Relaxed crystal structures

Zn2ZrS4 (R-3m), relaxed in r2SCAN+rVV10:
{"group": "R-3m", "cell": {"a": 3.794, "c": 36.259}, "sites": [["Zn", "6c", 0, 0, 0.1943], ["Zr", "3a", 0, 0, 0], ["S", "6c", 0, 0, 0.1231], ["S", "6c", 0, 0, 0.3715]]}

Zn2ZrS4 (Pnnm), relaxed in r2SCAN+rVV10:
{"group": "Pnnm", "cell": {"a": 5.682, "b": 13.533, "c": 3.71}, "sites": [["Zr", "2a", 0, 0, 0], ["S", "4g", 0.2264, 0.1735, 0], ["S", "4g", 0.244, 0.4361, 0], ["Zn", "4g", 0.968, 0.3079, 0]]}

Zn2ZrS4 (P4122), relaxed in r2SCAN+rVV10:
{"group": "P4_122", "cell": {"a": 7.39, "c": 10.242}, "sites": [["Zn", "4a", 0, 0.2231, 0], ["Zr", "4b", 0.5, 0.2429, 0], ["Zn", "4c", 0.2466, 0.2466, 0.375], ["S", "8d", 0.9934, 0.2493, 0.2408], ["S", "8d", 0.5115, 0.2507, 0.2484]]}

Zn2ZrS4 (P-31m), relaxed in r2SCAN+rVV10:
{"group": "P-31m", "cell": {"a": 6.466, "c": 12.218}, "sites": [["Zr", "2c", "1/3", "2/3", 0], ["Zr", "1b", 0, 0, 0.5], ["S", "6k", 0.3422, 0, 0.1149], ["Zn", "6k", 0.3348, 0, 0.2974], ["S", "6k", 0.6746, 0, 0.3776]]}

Zn2ZrS4 (Pnnm), relaxed in r2SCAN+rVV10:
{"group": "Pnnm", "cell": {"a": 5.601, "b": 69.128, "c": 3.716}, "sites": [["Zr", "2a", 0, 0, 0], ["Zr", "4g", 0.4986, 0.4539, 0], ["Zr", "4g", -0.0359, 0.0923, 0], ["S", "4g", 0.2528, 0.0309, 0], ["S", "4g", 0.2459, 0.4848, 0], ["S", "4g", 0.73, 0.4218, 0], ["S", "4g", 0.7374, 0.0604, 0], ["S", "4g", 0.2113, 0.395, 0], ["S", "4g", 0.1943, 0.127, 0], ["S", "4g", 0.1962, 0.3439, 0], ["S", "4g", 0.1935, 0.1819, 0], ["S", "4g", 0.1948, 0.2903, 0], ["S", "4g", 0.1942, 0.2363, 0], ["Zn", "4g", 0.9372, 0.37, 0], ["Zn", "4g", 0.9458, 0.1544, 0], ["Zn", "4g", 0.9445, 0.3171, 0], ["Zn", "4g", 0.9459, 0.2091, 0], ["Zn", "4g", 0.9454, 0.2633, 0]]}

Zn2ZrS4 (Cm), relaxed in r2SCAN+rVV10:
{"group": "Cm", "cell": {"a": 152.517, "b": 3.716, "c": 5.583, "beta": 90.44}, "sites": [["Zr", "2a", 0.5, 0, 0], ["Zr", "2a", 0.0209, 0, 0.0054], ["Zr", "2a", 0.5418, 0, 0.0112], ["Zr", "2a", 0.0627, 0, 0.0166], ["Zr", "2a", 0.5836, 0, 0.0196], ["Zr", "2a", 0.1046, 0, 0.9908], ["Zr", "2a", 0.9791, 0, -0.0053], ["Zr", "2a", 0.4582, 0, -0.0113], ["Zr", "2a", 0.9373, 0, -0.0158], ["Zr", "2a", 0.4163, 0, -0.0255], ["Zr", "2a", 0.8955, 0, 0.0038], ["S", "2a", 0.3898, 0, 0.2688], ["S", "2a", 0.9097, 0, 0.2361], ["S", "2a", 0.4303, 0, 0.2353], ["S", "2a", 0.9512, 0, 0.2416], ["S", "2a", 0.4721, 0, 0.247], ["S", "2a", 0.9931, 0, 0.2526], ["S", "2a", 0.514, 0, 0.2579], ["S", "2a", 0.0349, 0, 0.2636], ["S", "2a", 0.5558, 0, 0.2692], ["S", "2a", 0.0767, 0, 0.2729], ["S", "2a", 0.5982, 0, 0.2553], ["S", "2a", 0.6104, 0, 0.7385], ["S", "2a", 0.0902, 0, 0.7596], ["S", "2a", 0.5696, 0, 0.7634], ["S", "2a", 0.0488, 0, 0.7586], ["S", "2a", 0.5279, 0, 0.753], ["S", "2a", 0.007, 0, 0.7475], ["S", "2a", 0.4861, 0, 0.7421], ["S", "2a", 0.9652, 0, 0.7365], ["S", "2a", 0.4443, 0, 0.7311], ["S", "2a", 0.9233, 0, 0.7245], ["S", "2a", 0.402, 0, 0.7383], ["S", "2a", 0.1203, 0, 0.2233], ["S", "2a", 0.6335, 0, 0.7283], ["S", "2a", 0.1453, 0, 0.2281], ["S", "2a", 0.6579, 0, 0.7322], ["S", "2a", 0.17, 0, 0.234], ["S", "2a", 0.6823, 0, 0.7371], ["S", "2a", 0.1946, 0, 0.2395], ["S", "2a", 0.7069, 0, 0.7423], ["S", "2a", 0.2192, 0, 0.2448], ["S", "2a", 0.7315, 0, 0.7475], ["S", "2a", 0.2437, 0, 0.2501], ["S", "2a", 0.756, 0, 0.7528], ["S", "2a", 0.2683, 0, 0.2554], ["S", "2a", 0.7806, 0, 0.758], ["S", "2a", 0.2929, 0, 0.2607], ["S", "2a", 0.8052, 0, 0.7632], ["S", "2a", 0.3174, 0, 0.2661], ["S", "2a", 0.8298, 0, 0.7683], ["S", "2a", 0.3419, 0, 0.2717], ["S", "2a", 0.8545, 0, 0.7728], ["S", "2a", 0.3662, 0, 0.2788], ["S", "2a", 0.8796, 0, 0.7714], ["Zn", "2a", 0.6217, 0, 0.467], ["Zn", "2a", 0.1328, 0, 0.9779], ["Zn", "2a", 0.6457, 0, 0.4795], ["Zn", "2a", 0.1576, 0, 0.9836], ["Zn", "2a", 0.6701, 0, 0.4855], ["Zn", "2a", 0.1823, 0, 0.9885], ["Zn", "2a", 0.6946, 0, 0.4909], ["Zn", "2a", 0.2069, 0, 0.9937], ["Zn", "2a", 0.7192, 0, 0.4963], ["Zn", "2a", 0.2314, 0, 0.999], ["Zn", "2a", 0.7437, 0, 0.5016], ["Zn", "2a", 0.256, 0, 1.0042], ["Zn", "2a", 0.7683, 0, 0.5069], ["Zn", "2a", 0.2806, 0, 1.0095], ["Zn", "2a", 0.7929, 0, 0.5122], ["Zn", "2a", 0.3051, 0, 1.0147], ["Zn", "2a", 0.8175, 0, 0.5176], ["Zn", "2a", 0.3296, 0, 1.0197], ["Zn", "2a", 0.8421, 0, 0.5233], ["Zn", "2a", 0.354, 0, 1.0238], ["Zn", "2a", 0.867, 0, 0.5263], ["Zn", "2a", 0.3777, 0, 1.0167]]}

Zn2ZrS4 (P3m1), relaxed in r2SCAN+rVV10:
{"group": "P3m1", "cell": {"a": 3.737, "c": 132.717}, "sites": [["Zr", "1a", 0, 0, 0], ["Zr", "1a", 0, 0, 0.0437], ["Zr", "1a", 0, 0, 0.0874], ["Zr", "1a", 0, 0, 0.1312], ["Zr", "1a", 0, 0, 0.175], ["Zr", "1a", 0, 0, 0.2187], ["Zr", "1a", 0, 0, 0.2625], ["Zr", "1a", 0, 0, 0.3063], ["Zr", "1a", 0, 0, 0.3501], ["Zr", "1a", 0, 0, 0.3939], ["Zr", "1a", 0, 0, 0.4374], ["S", "1b", "1/3", "2/3", 0.9895], ["S", "1b", "1/3", "2/3", 0.033], ["S", "1b", "1/3", "2/3", 0.0768], ["S", "1b", "1/3", "2/3", 0.1206], ["S", "1b", "1/3", "2/3", 0.1643], ["S", "1b", "1/3", "2/3", 0.2081], ["S", "1b", "1/3", "2/3", 0.2519], ["S", "1b", "1/3", "2/3", 0.2957], ["S", "1b", "1/3", "2/3", 0.3395], ["S", "1b", "1/3", "2/3", 0.3832], ["S", "1b", "1/3", "2/3", 0.4269], ["S", "1c", "2/3", "1/3", 0.0107], ["S", "1c", "2/3", "1/3", 0.0543], ["S", "1c", "2/3", "1/3", 0.0981], ["S", "1c", "2/3", "1/3", 0.1419], ["S", "1c", "2/3", "1/3", 0.1856], ["S", "1c", "2/3", "1/3", 0.2294], ["S", "1c", "2/3", "1/3", 0.2732], ["S", "1c", "2/3", "1/3", 0.317], ["S", "1c", "2/3", "1/3", 0.3607], ["S", "1c", "2/3", "1/3", 0.4045], ["S", "1c", "2/3", "1/3", 0.4488], ["Zn", "1c", "2/3", "1/3", 0.4663], ["S", "1a", 0, 0, 0.4723], ["Zn", "1a", 0, 0, 0.4898], ["S", "1b", "1/3", "2/3", 0.4959], ["Zn", "1b", "1/3", "2/3", 0.5134], ["S", "1c", "2/3", "1/3", 0.5195], ["Zn", "1c", "2/3", "1/3", 0.537], ["S", "1a", 0, 0, 0.5431], ["Zn", "1a", 0, 0, 0.5606], ["S", "1b", "1/3", "2/3", 0.5666], ["Zn", "1b", "1/3", "2/3", 0.5842], ["S", "1c", "2/3", "1/3", 0.5902], ["Zn", "1c", "2/3", "1/3", 0.6078], ["S", "1a", 0, 0, 0.6138], ["Zn", "1a", 0, 0, 0.6314], ["S", "1b", "1/3", "2/3", 0.6374], ["Zn", "1b", "1/3", "2/3", 0.6549], ["S", "1c", "2/3", "1/3", 0.661], ["Zn", "1c", "2/3", "1/3", 0.6785], ["S", "1a", 0, 0, 0.6846], ["Zn", "1a", 0, 0, 0.7021], ["S", "1b", "1/3", "2/3", 0.7082], ["Zn", "1b", "1/3", "2/3", 0.7257], ["S", "1c", "2/3", "1/3", 0.7318], ["Zn", "1c", "2/3", "1/3", 0.7493], ["S", "1a", 0, 0, 0.7554], ["Zn", "1a", 0, 0, 0.7729], ["S", "1b", "1/3", "2/3", 0.779], ["Zn", "1b", "1/3", "2/3", 0.7965], ["S", "1c", "2/3", "1/3", 0.8025], ["Zn", "1c", "2/3", "1/3", 0.8201], ["S", "1a", 0, 0, 0.8261], ["Zn", "1a", 0, 0, 0.8437], ["S", "1b", "1/3", "2/3", 0.8497], ["Zn", "1b", "1/3", "2/3", 0.8672], ["S", "1c", "2/3", "1/3", 0.8733], ["Zn", "1c", "2/3", "1/3", 0.8908], ["S", "1a", 0, 0, 0.8969], ["Zn", "1a", 0, 0, 0.9144], ["S", "1b", "1/3", "2/3", 0.9205], ["Zn", "1b", "1/3", "2/3", 0.9381], ["S", "1c", "2/3", "1/3", 0.944], ["Zn", "1c", "2/3", "1/3", 0.9618], ["S", "1a", 0, 0, 0.9676]]}

Zn2ZrS4 (Pm), relaxed in r2SCAN+rVV10:
{"group": "Pm", "cell": {"a": 62.484, "b": 3.733, "c": 6.295, "beta": 89.02}, "sites": [["Zr", "1a", 0, 0, 0], ["Zr", "1b", -0.0013, 0.5, 0.4961], ["Zr", "1a", 0.093, 0, 0.9905], ["Zr", "1b", 0.093, 0.5, 0.4905], ["Zr", "1a", 0.1867, 0, 0.9823], ["Zr", "1b", 0.1867, 0.5, 0.4823], ["Zr", "1a", 0.2803, 0, 0.9741], ["Zr", "1b", 0.2803, 0.5, 0.474], ["Zr", "1a", 0.3735, 0, 0.9646], ["Zr", "1b", 0.3744, 0.5, 0.4677], ["S", "1a", 0.0222, 0, 0.3348], ["S", "1b", 0.0224, 0.5, 0.8254], ["S", "1a", 0.116, 0, 0.3218], ["S", "1b", 0.116, 0.5, 0.822], ["S", "1a", 0.2097, 0, 0.3137], ["S", "1b", 0.2097, 0.5, 0.8137], ["S", "1a", 0.3033, 0, 0.3056], ["S", "1b", 0.3034, 0.5, 0.8053], ["S", "1a", 0.3978, 0, 0.2945], ["S", "1b", 0.3963, 0.5, 0.7996], ["S", "1a", 0.9754, 0, 0.6694], ["S", "1b", 0.9771, 0.5, 0.1644], ["S", "1a", 0.07, 0, 0.659], ["S", "1b", 0.0699, 0.5, 0.1592], ["S", "1a", 0.1636, 0, 0.6508], ["S", "1b", 0.1636, 0.5, 0.1508], ["S", "1a", 0.2573, 0, 0.6427], ["S", "1b", 0.2573, 0.5, 0.1425], ["S", "1a", 0.3511, 0, 0.6303], ["S", "1b", 0.3509, 0.5, 0.1386], ["Zn", "1a", 0.4461, 0, 0.3554], ["S", "1a", 0.44, 0, 0.7021], ["Zn", "1b", 0.4582, 0.5, 0.803], ["S", "1b", 0.4578, 0.5, 0.1813], ["Zn", "1b", 0.4934, 0.5, 0.3044], ["S", "1b", 0.4936, 0.5, 0.6746], ["Zn", "1a", 0.5112, 0, 0.7986], ["S", "1a", 0.511, 0, 0.1703], ["Zn", "1a", 0.546, 0, 0.2942], ["S", "1a", 0.5461, 0, 0.6647], ["Zn", "1b", 0.5638, 0.5, 0.7908], ["S", "1b", 0.5638, 0.5, 0.1617], ["Zn", "1b", 0.5987, 0.5, 0.2849], ["S", "1b", 0.5987, 0.5, 0.6557], ["Zn", "1a", 0.6165, 0, 0.7819], ["S", "1a", 0.6166, 0, 0.1527], ["Zn", "1a", 0.6515, 0, 0.2759], ["S", "1a", 0.6513, 0, 0.6467], ["Zn", "1b", 0.6691, 0.5, 0.7729], ["S", "1b", 0.6693, 0.5, 0.1437], ["Zn", "1b", 0.7042, 0.5, 0.2669], ["S", "1b", 0.704, 0.5, 0.6377], ["Zn", "1a", 0.7219, 0, 0.7639], ["S", "1a", 0.722, 0, 0.1347], ["Zn", "1a", 0.7568, 0, 0.258], ["S", "1a", 0.7567, 0, 0.6288], ["Zn", "1b", 0.7746, 0.5, 0.7549], ["S", "1b", 0.7746, 0.5, 0.1257], ["Zn", "1b", 0.8095, 0.5, 0.249], ["S", "1b", 0.8095, 0.5, 0.6198], ["Zn", "1a", 0.8273, 0, 0.7462], ["S", "1a", 0.8272, 0, 0.1168], ["Zn", "1a", 0.8621, 0, 0.2388], ["S", "1a", 0.8623, 0, 0.6105], ["Zn", "1b", 0.8799, 0.5, 0.7385], ["S", "1b", 0.8797, 0.5, 0.1088], ["Zn", "1b", 0.9151, 0.5, 0.2251], ["S", "1b", 0.9155, 0.5, 0.6033], ["Zn", "1a", 0.9274, 0, 0.7723], ["S", "1a", 0.9333, 0, 0.1181]]}

Zn2ZrS4 (Cm), relaxed in r2SCAN+rVV10:
{"group": "Cm", "cell": {"a": 41.459, "b": 3.712, "c": 5.622, "beta": 91.82}, "sites": [["Zr", "2a", 0.5, 0, 0], ["Zr", "2a", 0.0771, 0, 0.9867], ["Zr", "2a", 0.9232, 0, 0.0183], ["S", "2a", 0.4027, 0, 0.2791], ["S", "2a", 0.9761, 0, 0.257], ["S", "2a", 0.5537, 0, 0.2455], ["S", "2a", 0.5986, 0, 0.7392], ["S", "2a", 0.0241, 0, 0.7471], ["S", "2a", 0.4472, 0, 0.7575], ["S", "2a", 0.135, 0, 0.2309], ["S", "2a", 0.6837, 0, 0.7435], ["S", "2a", 0.226, 0, 0.2515], ["S", "2a", 0.7735, 0, 0.7623], ["S", "2a", 0.3156, 0, 0.2751], ["S", "2a", 0.8651, 0, 0.7777], ["Zn", "2a", 0.64, 0, 0.4749], ["Zn", "2a", 0.1803, 0, 0.9918], ["Zn", "2a", 0.7284, 0, 0.5029], ["Zn", "2a", 0.2707, 0, 1.0122], ["Zn", "2a", 0.819, 0, 0.5225], ["Zn", "2a", 0.3578, 0, 0.0208]]}

Zn2ZrS4 (P3m1), relaxed in r2SCAN+rVV10:
{"group": "P3m1", "cell": {"a": 3.727, "c": 24.252}, "sites": [["Zr", "1a", 0, 0, 0], ["Zr", "1a", 0, 0, 0.2365], ["S", "1b", "1/3", "2/3", 0.9428], ["S", "1b", "1/3", "2/3", 0.1796], ["S", "1c", "2/3", "1/3", 0.0596], ["S", "1c", "2/3", "1/3", 0.2987], ["Zn", "1c", "2/3", "1/3", 0.3969], ["S", "1a", 0, 0, 0.4277], ["Zn", "1a", 0, 0, 0.5261], ["S", "1b", "1/3", "2/3", 0.5571], ["Zn", "1b", "1/3", "2/3", 0.6555], ["S", "1c", "2/3", "1/3", 0.6866], ["Zn", "1c", "2/3", "1/3", 0.7854], ["S", "1a", 0, 0, 0.8182]]}

Zn2ZrS4 (Pnnm), relaxed in r2SCAN+rVV10:
{"group": "Pnnm", "cell": {"a": 5.627, "b": 41.328, "c": 3.715}, "sites": [["Zn", "4g", 0.4368, 0.1402, 0], ["Zn", "4g", 0.4442, 0.2287, 0], ["Zn", "4g", 0.4447, 0.3194, 0], ["Zr", "2a", 0, 0, 0], ["Zr", "4g", 0.4631, 0.4229, 0], ["S", "4g", 0.2286, 0.0538, 0], ["S", "4g", 0.239, 0.4763, 0], ["S", "4g", 0.2893, 0.9015, 0], ["S", "4g", 0.3057, 0.635, 0], ["S", "4g", 0.3044, 0.8162, 0], ["S", "4g", 0.3063, 0.7263, 0]]}
